Relaxed point defects in Hf3CrC3 (Cm)

Each is one defect in a periodic cell, named by the atoms that it adds and removes. Nearby atoms may have rearranged, and its site needn't be the most stable one. Unless it was free, the lattice is the bulk crystal's, which may come from another functional.

One C vacancy (C26Cr9Hf27, net moment 19.9 μB), relaxed in r2SCAN:
62
Lattice="0 -9.7341 0 -6.6788 4.8671 5.2786 -9.4285 0 -5.5116" pbc="T T T"
C -9.402 -6.489 -5.466
C -9.402 -3.245 -5.466
C -7.112 -8.111 -4.148
C -7.101 -4.867 -4.127
C -7.112 -1.623 -4.148
Cr -8.33 -6.488 -3.621
Cr -8.33 -3.246 -3.621
Cr -8.344 0 -3.641
Hf -6.389 -8.112 -2.06
Hf -11.745 -6.481 -2.119
Hf -11.745 -3.253 -2.119
Hf -6.389 -1.622 -2.06
Hf -11.747 0 -2.125
Hf -6.391 -4.867 -2.016
C -13.141 -4.867 -1.598
C -13.134 -1.622 -1.602
C -13.134 1.622 -1.602
C -7.77 -6.488 -1.494
C -7.77 -3.246 -1.494
C -7.774 0 -1.533
Hf -14.648 -3.244 -0.883
Hf -14.646 0 -0.866
Hf -14.648 3.244 -0.883
Hf -9.27 -1.626 -0.785
Hf -9.27 1.626 -0.785
Hf -3.896 -6.485 -0.717
Hf -9.271 -4.867 -0.736
Hf -3.896 -3.25 -0.717
Hf -3.905 0 -0.726
C -10.716 -3.245 -0.105
C -10.716 0 -0.107
C -10.716 3.245 -0.105
C -5.353 -4.867 -0.014
C -5.348 -1.625 -0.038
C -5.348 1.625 -0.038
Hf -12.217 -4.867 0.517
Hf -12.226 -1.621 0.506
Hf -12.226 1.621 0.506
Hf -6.794 -6.555 0.592
Hf -6.794 -3.179 0.592
Hf -6.841 0 0.578
Hf -1.484 -8.115 0.652
Hf -1.48 -4.867 0.667
Hf -1.484 -1.619 0.652
C -8.387 -1.606 1.215
C -8.387 1.606 1.215
C -3.031 -6.489 1.296
C -3.031 -3.245 1.296
C -3.039 0 1.292
Cr -9.62 0 1.725
Cr -4.269 -4.867 1.808
Cr -9.755 -3.122 1.791
Cr -4.256 -1.629 1.814
Cr -4.256 1.629 1.814
Cr -9.755 3.122 1.791
Hf -7.718 -4.867 3.265
Hf -7.688 -1.62 3.311
Hf -7.688 1.62 3.311
C -9.079 -3.246 3.839
C -9.08 0 3.837
C -9.079 3.246 3.839
C -6.679 -4.867 5.254
